Relaxed structures from a DFT study of an O vacancy near the interface of amorphous HfO2 on amorphous InGaZn4O7

They can include metastable forms and reference structures, such as a clean host or a free molecule. Learned potentials proposed many of the starting structures, and made any amorphous part.

A periodic cell (Ga11Hf40In11O156Zn44, charge +2), relaxed in r2SCAN:
262
Lattice="11 0 0 0 11 0 0 0 26.5684" pbc="T T T"
O 10.911 7.238 0.543
O 2.921 6.58 0.556
In 1.234 2.766 0.778
O 6.658 9.171 0.841
O 9.608 9.61 0.862
O 1.759 10.092 0.995
Zn 10.974 10.976 1.01
Zn 7.261 7.27 1.102
Zn 2.789 8.509 1.191
O 6.117 5.697 1.311
Zn 5.85 1.897 1.366
O 1.27 4.7 1.434
Zn 3.192 0.363 1.526
In 7.949 10.638 1.606
Zn 4.322 6.064 1.819
O 10.673 1.731 1.985
Zn 10.033 8.006 2.126
O 4.978 0.247 2.25
O 2.47 1.999 2.327
O 7.608 1.506 2.519
Zn 5.529 9.311 2.471
O 5.364 3.358 2.576
O 8.803 4.27 2.607
O 4.153 8.04 2.633
Zn 6.837 4.541 2.724
Ga 9.135 2.502 2.818
O 8.324 7.344 2.78
Zn 1.443 5.359 3.2
O 3.454 5.574 3.532
O 7.064 9.993 3.535
In 3.648 3.284 3.62
O 0.036 6.635 3.593
Zn 0.88 1.999 3.675
O 10.241 9.34 3.765
Zn 5.993 0.629 3.999
In 9.016 5.793 4.113
Ga 3.832 7.262 4.286
O 1.684 3.714 4.378
O 9.77 2.058 4.512
Ga 0.411 8.171 4.549
Zn 8.212 8.804 4.505
Zn 10.141 0.1 4.722
O 7.084 4.899 4.674
O 2.265 8.142 4.785
O 1.05 0.548 4.941
O 4.923 2.086 4.956
Zn 6.244 3.405 5.479
O 5.151 7.443 5.511
O 8.307 7.261 5.674
O 10.037 5.025 5.885
Zn 1.005 4.688 5.959
O 8.856 10.412 6.026
Zn 9.511 3.128 6.131
Zn 6.538 6.171 6.116
O 5.97 10.843 6.16
O 0.179 8.143 6.41
Zn 4.594 1.171 6.647
Ga 1.184 1.282 6.582
Zn 5.41 9.004 6.639
O 7.696 2.424 6.733
Ga 2.104 7.986 6.664
Ga 7.599 0.49 6.854
O 0.489 2.977 6.941
O 5.332 4.582 6.934
O 2.113 6.098 6.856
In 9.475 6.598 7.317
O 3.453 9.09 7.251
Zn 10.126 9.612 7.338
O 2.832 0.921 7.376
O 0.104 0.264 7.709
Zn 3.694 5.235 7.659
O 7.713 5.459 7.971
O 6.335 8.237 8.266
O 5.21 1.935 8.405
In 6.593 3.564 8.398
Ga 2.665 10.317 8.505
O 7.628 0.167 8.663
Zn 0.724 3.829 8.724
O 10.884 5.669 8.749
O 9.413 8.363 8.698
O 1.385 8.919 8.827
O 2.667 4.039 9.003
Zn 1.542 6.903 8.999
Zn 3.34 2.209 9.18
O 3.491 6.724 9.171
Zn 4.625 8.309 9.343
Ga 0.242 0.929 9.417
Zn 5.744 0.494 9.588
In 6.77 6.391 9.575
O 4.205 10.197 9.654
O 2.027 0.659 9.832
O 10.722 2.605 9.828
In 7.674 9.276 9.752
O 5.49 4.76 10.059
Zn 8.318 1.247 10.393
O 7.433 2.998 10.372
In 10.916 9.013 10.395
O 10.043 10.934 10.371
Ga 10.284 5.862 10.504
In 3.523 5.24 10.674
O 6.083 7.936 10.802
O 8.461 6.059 10.864
O 0.652 7.077 10.883
O 4.109 2.024 11.024
O 6.931 10.923 11.073
Zn 5.692 3.149 11.413
O 8.975 8.825 11.46
In 3.336 10.908 11.544
Zn 8.439 4.173 11.615
O 10.451 4.512 11.735
Zn 10.787 2.566 11.796
O 1.569 9.691 11.878
O 2.292 4.483 12.171
O 3.767 6.78 12.201
Zn 2.131 7.871 12.166
O 9.09 1.573 12.325
Zn 9.329 10.603 12.284
Zn 2.789 2.555 12.438
Zn 8.323 7.351 12.538
Ga 5.212 7.897 12.529
O 4.73 9.668 12.578
Zn 6.377 10.752 12.939
O 1.039 1.737 12.975
O 5.146 3.961 13.136
Zn 0.594 5.357 13.129
O 3.763 0.883 13.447
O 6.582 7.005 13.398
O 8.174 4.063 13.531
Zn 3.497 5.039 13.703
O 1.381 7.067 13.739
Zn 1.018 10.813 13.699
O 6.548 1.594 13.761
O 9.575 6.61 13.838
Ga 8.288 2.238 13.908
Zn 6.479 5.06 13.933
O 10.199 9.923 13.871
Zn 10.744 8.072 14.345
O 7.203 9.572 14.267
O 2.971 3.123 14.431
O 10.922 4.193 14.628
Zn 4.087 10.21 14.607
Hf 4.827 2.2 14.71
O 4.539 8.188 14.759
O 2.177 9.677 14.835
Hf 1.136 2.627 15
O 9.354 1.494 15.212
Hf 9.259 5.2 15.299
Hf 2.587 7.681 15.393
Hf 8.77 10.282 15.407
O 3.087 5.718 15.471
Hf 6.529 7.825 15.523
O 0.997 0.8 15.621
O 7.253 5.857 15.574
O 4.761 0.652 16.029
O 5.109 3.745 16.052
O 0.659 7.872 16.144
O 8.487 8.302 16.11
O 8.174 3.698 16.196
O 7.531 0.449 16.526
O 10.282 9.932 16.654
O 1.826 3.266 16.809
Hf 1.337 10.224 16.877
O 5.41 6.566 17.008
O 5.917 9.095 17.026
O 9.772 5.961 17.064
O 2.926 8.757 17.144
Hf 3.367 4.608 17.163
Hf 8.727 2.038 17.255
Hf 6.602 4.718 17.354
Hf 10.141 7.949 17.485
Hf 5.851 0.065 17.666
O 1.971 0.634 18.11
O 10.243 3.464 18.086
Hf 4.491 7.934 18.155
O 10.189 0.983 18.282
O 2.974 6.236 18.332
O 7.288 2.941 18.368
Hf 0.926 2.249 18.502
O 4.903 4.293 18.502
O 7.7 5.881 18.746
O 0.445 9.265 18.65
O 8.782 8.679 18.914
O 7.532 0.379 18.982
O 4.717 9.892 18.97
O 5.097 1.515 19.194
O 2.331 3.806 19.172
Hf 9.597 5.095 19.152
O 0.179 6.659 19.169
Hf 9.349 10.623 19.589
O 5.597 7.394 19.81
Hf 4.189 3.246 20.085
Hf 1.815 5.674 20.051
Hf 7.657 7.599 20.182
Hf 7.234 2.063 20.333
Hf 1.127 8.884 20.437
O 0.673 1.977 20.505
O 8.661 3.679 20.453
Hf 4.393 0.018 20.562
O 10.965 4.648 20.739
O 2.706 7.555 20.665
O 2.443 10.361 20.713
O 9.002 1.181 20.859
O 8.988 6.393 20.927
O 10.885 10.405 21.041
O 5.894 3.48 21.104
O 3.384 1.709 21.227
O 3.482 4.918 21.241
O 8.389 9.579 21.287
O 6.205 0.56 21.411
Hf 10.092 2.775 21.537
Hf 4.697 7.423 21.657
O 4.811 9.462 21.836
Hf 1.63 0.805 21.953
O 10.972 7.97 22.009
O 6.775 7.95 22.075
O 1.367 5.897 22.337
Hf 10.19 5.921 22.46
Hf 6.746 10.013 22.555
O 7.746 2.548 22.724
O 5.692 5.945 22.673
O 1.609 3.027 22.833
Hf 9.974 9.947 22.88
O 10.809 1.142 22.995
Hf 6.461 4.117 22.982
Hf 2.783 4.524 23.124
O 1.392 9.76 23.085
O 10.265 3.959 23.226
O 3.576 7.537 23.357
Hf 1.533 7.708 23.433
O 8.261 5.524 23.464
O 4.553 3.525 23.623
O 8.284 10.917 23.612
O 8.889 8.309 23.743
O 2.497 0.845 23.886
Hf 7.137 7.132 24.055
O 5.654 0.719 24.294
O 6.152 9.003 24.387
Hf 0.39 2.518 24.504
O 10.928 6.767 24.484
Hf 7.679 1.579 24.601
O 2.433 5.757 24.741
Hf 4.011 1.977 24.915
Zn 9.057 4.214 24.926
O 10.694 9.858 24.883
O 7.099 3.646 24.99
O 9.445 2.17 25.17
O 5.62 6.217 25.245
Hf 1.748 10.443 25.173
O 2.015 8.398 25.298
O 2.28 3.064 25.431
Hf 3.906 7.194 25.363
Hf 9.818 8.197 25.636
O 10.912 4.194 25.787
O 8.123 7.171 25.923
Hf 5.593 10.232 25.874
O 3.708 0.241 26.079
O 0.752 1.053 26.054
Zn 5.883 4.512 26.284
Hf 1.047 5.805 26.314
O 7.069 0.63 26.461
O 4.957 2.801 26.454
O 4.338 8.756 26.477

A periodic cell (Ga11Hf40In11O156Zn44), relaxed in r2SCAN:
262
Lattice="11 0 0 0 11 0 0 0 26.5684" pbc="T T T"
O 4.372 8.657 0.039
O 2.946 6.491 0.615
O 10.945 7.169 0.571
In 1.364 2.645 0.809
O 6.701 9.03 0.909
O 9.634 9.527 0.922
O 1.796 9.98 1.021
Zn 0.006 10.879 0.992
Zn 7.333 7.146 1.123
O 6.144 5.607 1.318
O 1.264 4.583 1.443
Zn 2.849 8.414 1.391
Zn 3.256 0.223 1.504
Zn 5.914 1.819 1.505
In 7.928 10.524 1.703
O 10.81 1.624 1.996
Zn 4.388 6.039 1.972
O 5.077 0.08 2.09
Zn 10.134 7.965 2.218
O 7.781 1.484 2.332
O 2.583 1.861 2.347
Zn 5.561 9.065 2.546
O 5.386 3.325 2.595
O 8.895 4.178 2.658
Zn 6.919 4.44 2.707
Ga 9.269 2.411 2.798
O 8.399 7.264 2.762
O 4.148 7.858 2.824
Zn 1.427 5.244 3.203
O 3.414 5.456 3.583
O 6.992 9.912 3.626
Zn 0.984 1.819 3.674
In 3.676 3.234 3.667
O 0.109 6.59 3.655
O 10.264 9.227 3.905
In 9.037 5.761 4.124
Zn 5.311 0.108 4.226
O 1.67 3.551 4.346
O 9.936 1.908 4.509
O 7.107 4.859 4.644
Ga 3.559 7.042 4.638
O 2.233 8.442 4.562
Zn 8.207 8.81 4.617
Zn 10.189 10.982 4.749
Ga 0.446 8.05 4.763
O 1.288 0.345 5.038
O 4.897 2.049 4.978
Ga 3.02 10.122 5.066
Zn 6.29 3.323 5.402
O 5.063 7.385 5.644
O 8.274 7.21 5.677
O 10.059 4.979 5.843
Zn 1.053 4.694 5.875
Zn 9.547 3.091 6.088
Zn 6.517 6.131 6.082
O 8.885 10.367 6.076
O 2.402 6.111 6.205
O 5.979 10.841 6.315
Ga 1.197 1.35 6.604
O 0.108 7.957 6.564
Zn 4.656 1.272 6.733
O 7.742 2.416 6.686
Zn 5.349 8.986 6.707
O 5.335 4.497 6.845
Ga 7.646 0.492 6.869
O 0.486 3.012 6.889
O 3.288 9.432 6.926
In 9.483 6.582 7.313
O 2.845 1.124 7.412
Zn 10.223 9.578 7.371
Zn 3.701 5.301 7.463
Zn 2.036 7.745 7.493
O 0.073 0.335 7.672
O 7.635 5.513 7.945
O 6.351 8.332 8.308
In 6.593 3.635 8.361
O 5.228 2.013 8.467
Ga 2.675 10.456 8.463
O 7.687 0.263 8.697
Zn 0.651 3.882 8.687
O 10.687 5.563 8.719
O 9.403 8.392 8.737
O 3.489 6.901 8.82
O 1.428 9.121 8.837
O 2.613 4.153 8.866
Zn 3.321 2.355 9.184
Ga 0.246 0.927 9.418
Zn 4.642 8.363 9.399
Zn 5.761 0.543 9.585
In 6.744 6.452 9.573
O 4.207 10.255 9.601
O 2.043 0.779 9.835
O 10.69 2.602 9.8
In 7.709 9.348 9.766
O 5.352 4.895 10.011
In 10.938 8.946 10.31
Zn 8.292 1.344 10.392
O 7.378 3.109 10.371
In 3.3 5.516 10.427
O 10.093 10.897 10.368
Ga 10.291 5.908 10.452
O 6.067 8 10.819
O 8.435 6.114 10.861
O 4.077 2.108 11.025
O 0.536 7.11 11.075
O 6.92 10.99 11.072
Zn 5.583 3.358 11.332
O 8.944 8.877 11.485
In 3.341 10.991 11.518
Zn 8.423 4.249 11.606
O 10.423 4.545 11.713
Zn 10.784 2.619 11.759
O 1.595 9.801 11.927
O 2.3 4.603 12.066
O 3.725 6.9 12.077
Zn 2.075 7.958 12.151
Zn 9.42 10.63 12.245
O 9.092 1.601 12.287
Zn 2.75 2.673 12.382
Zn 8.316 7.381 12.514
Ga 5.189 7.954 12.526
O 4.733 9.742 12.581
Zn 6.404 10.782 12.927
O 1.029 1.824 12.974
Zn 0.583 5.446 13.043
O 5.155 4.011 13.151
O 6.56 7.043 13.395
O 3.732 0.944 13.454
O 8.188 4.102 13.541
Zn 3.493 5.119 13.608
Zn 1.059 10.868 13.682
O 6.555 1.612 13.786
O 1.407 7.116 13.761
Ga 8.285 2.269 13.859
Zn 6.49 5.098 13.941
O 9.559 6.667 13.853
O 10.22 9.974 13.884
Zn 10.758 8.117 14.315
O 7.184 9.601 14.292
O 2.964 3.213 14.383
O 10.951 4.267 14.619
Zn 4.098 10.265 14.587
Hf 4.819 2.242 14.671
O 4.537 8.217 14.732
O 2.198 9.736 14.876
Hf 1.153 2.692 14.988
O 9.331 1.53 15.185
Hf 9.282 5.247 15.294
O 3.122 5.757 15.444
Hf 2.6 7.717 15.391
Hf 8.77 10.316 15.392
Hf 6.531 7.854 15.51
O 0.99 0.86 15.621
O 7.263 5.893 15.582
O 4.782 0.693 16.019
O 5.112 3.769 16.047
O 0.661 7.941 16.139
O 8.489 8.338 16.115
O 8.202 3.757 16.219
O 7.559 0.46 16.562
O 10.266 9.986 16.667
O 1.865 3.3 16.816
Hf 1.328 10.254 16.859
O 5.401 6.562 17.014
O 5.902 9.101 17.02
Hf 3.401 4.641 17.132
O 9.804 6 17.073
Hf 8.756 2.072 17.219
O 2.925 8.754 17.168
Hf 6.616 4.723 17.357
Hf 10.136 7.986 17.471
Hf 5.854 0.07 17.664
O 1.959 0.655 18.11
O 10.273 3.496 18.067
Hf 4.494 7.929 18.171
O 10.163 1.018 18.316
O 7.273 2.873 18.335
O 2.992 6.229 18.361
Hf 0.929 2.27 18.524
O 4.91 4.279 18.507
O 7.71 5.839 18.744
O 0.427 9.293 18.65
O 8.793 8.648 18.933
O 7.491 0.28 19.029
O 4.713 9.887 18.97
O 5.106 1.494 19.212
O 2.325 3.789 19.223
Hf 9.604 5.103 19.165
O 0.215 6.688 19.228
Hf 9.347 10.601 19.588
O 5.622 7.403 19.83
Hf 4.202 3.228 20.085
Hf 1.824 5.651 20.089
Hf 7.223 2.004 20.312
Hf 7.67 7.629 20.253
O 8.662 3.63 20.408
Hf 1.105 8.833 20.428
O 0.647 1.963 20.529
Hf 4.387 10.979 20.578
O 2.704 7.534 20.712
O 2.426 10.325 20.702
O 10.95 4.635 20.758
O 8.983 1.126 20.869
O 8.976 6.366 20.954
O 5.907 3.416 21.12
O 10.868 10.348 21.061
O 3.373 1.681 21.207
O 3.536 4.924 21.251
O 8.359 9.52 21.297
O 6.188 0.53 21.442
Hf 10.04 2.734 21.563
Hf 4.709 7.359 21.681
Hf 1.627 0.773 21.946
O 4.786 9.422 21.863
O 10.979 7.918 22.026
O 6.754 7.936 22.139
O 1.393 5.845 22.354
Hf 10.207 5.883 22.482
Hf 6.704 10.001 22.627
O 7.832 2.52 22.728
O 5.753 5.873 22.654
O 1.683 3.016 22.887
Hf 9.979 9.873 22.908
O 10.836 1.111 23.008
Hf 6.513 4.048 22.997
Hf 2.854 4.51 23.147
O 1.411 9.705 23.09
O 10.299 3.916 23.23
O 3.615 7.401 23.386
Hf 1.571 7.658 23.436
O 8.291 5.47 23.482
O 4.601 3.46 23.646
O 8.313 10.875 23.6
O 8.898 8.254 23.776
O 2.53 0.794 23.863
Hf 7.141 7.067 24.085
O 5.703 0.61 24.283
Hf 0.446 2.472 24.525
O 10.971 6.734 24.5
O 6.146 8.929 24.458
Hf 7.723 1.496 24.667
O 2.462 5.674 24.791
Hf 4.071 1.887 24.914
Zn 9.096 4.15 24.93
O 10.721 9.778 24.9
O 7.139 3.572 25.006
O 9.492 2.111 25.18
O 5.625 6.13 25.249
Hf 1.796 10.38 25.16
O 2.096 8.352 25.28
Hf 3.918 7.133 25.448
O 2.354 2.96 25.491
Hf 9.841 8.13 25.683
O 10.959 4.139 25.764
O 8.162 7.063 25.927
O 3.719 0.128 26.033
O 0.793 0.971 26.048
Hf 5.624 10.141 25.971
Zn 5.896 4.411 26.315
O 7.197 0.428 26.404
Hf 1.08 5.729 26.357
O 5.068 2.63 26.466

A periodic cell (Ga11Hf40In11O156Zn44), relaxed in r2SCAN:
262
Lattice="11 0 0 0 11 0 0 0 26.5684" pbc="T T T"
O 4.367 8.647 0.089
O 2.938 6.49 0.621
O 10.939 7.156 0.569
In 1.355 2.628 0.811
O 6.75 8.971 0.901
O 9.644 9.508 0.92
Zn 0.009 10.863 0.99
Zn 7.342 7.104 1.123
O 1.783 9.971 1.062
O 6.141 5.571 1.323
Zn 3.249 0.22 1.439
Zn 2.82 8.399 1.402
Zn 5.917 1.797 1.479
O 1.261 4.565 1.455
O 5.14 10.97 1.634
In 7.925 10.506 1.669
O 10.818 1.609 2.008
Zn 4.387 6.042 1.962
Zn 10.138 7.95 2.212
O 7.79 1.455 2.319
O 2.604 1.83 2.341
Zn 5.517 9.088 2.467
O 5.402 3.265 2.6
O 8.893 4.155 2.67
Zn 6.915 4.409 2.708
Ga 9.272 2.388 2.802
O 8.396 7.267 2.785
O 4.145 7.848 2.837
Zn 1.444 5.229 3.209
O 3.431 5.434 3.585
O 6.916 9.927 3.63
Zn 1 1.793 3.667
In 3.691 3.203 3.671
O 0.115 6.573 3.658
O 10.25 9.214 3.906
In 9.036 5.743 4.128
O 1.688 3.522 4.35
Zn 5.364 10.977 4.43
O 9.942 1.888 4.517
O 7.1 4.841 4.643
Ga 3.566 7.035 4.629
O 2.228 8.437 4.56
Zn 8.172 8.773 4.559
Zn 10.173 10.965 4.745
Ga 0.44 8.038 4.761
O 1.317 0.325 5.037
O 4.919 2.003 4.986
Ga 3.011 10.109 5.062
Zn 6.297 3.3 5.405
O 8.262 7.201 5.672
O 5.053 7.369 5.667
O 10.055 4.968 5.846
Zn 1.053 4.682 5.87
Zn 9.549 3.077 6.092
Zn 6.511 6.113 6.083
O 8.867 10.357 6.072
O 2.394 6.104 6.202
O 5.972 10.823 6.403
Ga 1.196 1.341 6.599
O 0.1 7.949 6.562
O 7.742 2.407 6.695
Zn 4.655 1.306 6.766
O 5.322 4.472 6.841
Zn 5.323 8.951 6.76
Ga 7.66 0.488 6.897
O 0.486 3.002 6.886
O 3.279 9.435 6.917
In 9.469 6.58 7.313
O 2.84 1.122 7.416
Zn 10.21 9.569 7.365
Zn 3.697 5.299 7.46
Zn 2.026 7.737 7.492
O 0.061 0.331 7.661
O 7.615 5.518 7.946
O 6.343 8.324 8.34
In 6.582 3.641 8.372
O 5.223 2.018 8.495
Ga 2.668 10.453 8.463
O 7.696 0.265 8.72
Zn 0.639 3.882 8.683
O 10.669 5.559 8.718
O 9.395 8.389 8.737
O 3.482 6.904 8.82
O 1.422 9.119 8.83
O 2.601 4.154 8.863
Zn 3.302 2.358 9.197
Ga 0.232 0.924 9.41
Zn 4.629 8.358 9.444
Zn 5.75 0.539 9.601
In 6.732 6.453 9.588
O 4.195 10.253 9.604
O 2.029 0.777 9.831
O 10.677 2.6 9.792
In 7.706 9.345 9.78
O 5.335 4.897 10.008
In 10.936 8.944 10.31
Zn 8.274 1.353 10.4
O 7.365 3.119 10.379
In 3.281 5.518 10.427
O 10.09 10.89 10.367
Ga 10.279 5.91 10.453
O 6.055 7.996 10.846
O 8.426 6.119 10.865
O 4.061 2.109 11.031
O 0.534 7.106 11.066
O 6.909 10.988 11.081
Zn 5.567 3.362 11.336
O 8.939 8.871 11.489
In 3.32 10.994 11.522
Zn 8.41 4.258 11.617
O 10.411 4.547 11.713
Zn 10.771 2.622 11.752
O 1.577 9.799 11.924
O 2.283 4.605 12.063
O 3.709 6.9 12.078
Zn 2.062 7.959 12.158
Zn 9.41 10.633 12.238
O 9.078 1.605 12.282
Zn 2.734 2.677 12.386
Zn 8.297 7.384 12.527
Ga 5.168 7.955 12.554
O 4.711 9.745 12.58
Zn 6.381 10.784 12.931
O 1.012 1.829 12.971
Zn 0.561 5.452 13.05
O 5.14 4.016 13.15
O 6.545 7.036 13.409
O 3.709 0.946 13.456
O 8.175 4.107 13.548
Zn 3.48 5.127 13.602
Zn 1.04 10.874 13.685
O 6.538 1.616 13.78
O 1.387 7.121 13.764
Ga 8.269 2.275 13.853
O 9.545 6.67 13.864
O 10.202 9.979 13.875
Zn 6.475 5.093 13.959
Zn 10.742 8.126 14.317
O 7.161 9.597 14.287
O 2.948 3.218 14.383
O 10.932 4.275 14.626
Zn 4.078 10.269 14.59
Hf 4.802 2.242 14.67
O 4.517 8.216 14.722
O 2.18 9.736 14.877
Hf 1.137 2.701 14.986
O 9.308 1.529 15.179
Hf 9.272 5.259 15.318
O 3.106 5.762 15.434
Hf 2.578 7.72 15.401
Hf 8.744 10.326 15.378
Hf 6.508 7.851 15.518
O 0.976 0.867 15.611
O 7.254 5.895 15.596
O 4.764 0.695 16.017
O 5.098 3.772 16.036
O 0.642 7.942 16.143
O 8.466 8.345 16.115
O 8.194 3.763 16.224
O 7.538 0.46 16.559
O 10.249 9.996 16.635
O 1.843 3.312 16.814
Hf 1.31 10.27 16.86
O 5.374 6.562 17.013
O 5.875 9.101 17.016
Hf 3.387 4.645 17.121
O 9.804 6.017 17.099
Hf 8.735 2.072 17.216
O 2.901 8.763 17.176
Hf 6.599 4.716 17.365
Hf 10.104 8.016 17.464
Hf 5.836 0.071 17.667
O 1.94 0.677 18.1
O 10.251 3.507 18.066
Hf 4.471 7.927 18.179
O 10.142 1.023 18.306
O 7.243 2.854 18.327
O 2.972 6.227 18.344
Hf 0.905 2.288 18.523
O 4.885 4.267 18.501
O 0.367 9.346 18.641
O 7.684 5.817 18.736
O 8.764 8.653 18.929
O 7.469 0.267 19.029
O 4.699 9.883 18.969
O 5.084 1.487 19.215
O 2.303 3.789 19.232
Hf 9.571 5.109 19.174
O 0.237 6.771 19.285
Hf 9.336 10.602 19.581
O 5.618 7.413 19.832
Hf 4.179 3.222 20.084
Hf 1.817 5.657 20.091
Hf 7.195 1.987 20.312
Hf 7.652 7.666 20.284
O 8.637 3.63 20.386
Hf 1.059 8.789 20.396
O 0.615 1.973 20.525
Hf 4.353 10.964 20.575
O 2.704 7.546 20.679
O 2.39 10.302 20.659
O 10.927 4.651 20.75
O 8.964 1.121 20.856
O 8.956 6.378 20.946
O 5.886 3.408 21.115
O 10.851 10.334 21.057
O 3.335 1.666 21.194
O 3.546 4.963 21.225
O 8.334 9.511 21.3
O 6.155 0.52 21.45
Hf 10.001 2.737 21.567
Hf 4.686 7.352 21.675
Hf 1.585 0.743 21.899
O 4.736 9.421 21.879
O 10.946 7.935 22.044
O 6.717 7.95 22.16
O 1.384 5.877 22.337
Hf 10.193 5.886 22.475
O 7.841 2.528 22.696
O 5.736 5.87 22.658
Hf 6.637 10.007 22.679
O 1.698 3.109 22.899
Hf 9.933 9.864 22.893
O 10.817 1.129 22.98
Hf 6.517 4.05 22.984
Hf 2.883 4.576 23.14
O 1.437 9.715 23.075
O 10.293 3.927 23.221
O 3.586 7.357 23.374
Hf 1.548 7.674 23.442
O 8.273 5.473 23.464
O 4.6 3.463 23.634
O 8.288 10.879 23.576
O 2.429 0.874 23.835
O 8.857 8.255 23.79
Hf 7.11 7.066 24.102
O 5.692 0.59 24.281
Hf 0.478 2.472 24.498
O 10.959 6.733 24.5
O 6.093 8.905 24.501
Hf 7.731 1.494 24.663
O 2.451 5.682 24.809
Hf 4.045 1.891 24.88
Zn 9.101 4.147 24.916
O 10.703 9.755 24.867
O 7.138 3.567 24.989
O 9.502 2.116 25.143
Hf 1.771 10.398 25.114
O 5.598 6.117 25.262
O 2.107 8.376 25.272
O 2.363 2.951 25.528
Hf 3.91 7.158 25.453
Hf 9.823 8.115 25.679
O 10.966 4.123 25.76
O 3.647 0.1 25.93
O 8.171 7.001 25.924
O 0.771 0.962 26.046
Hf 5.589 10.18 26.042
Zn 5.882 4.395 26.295
O 7.266 0.392 26.357
O 5.069 2.602 26.432
Hf 1.075 5.71 26.364
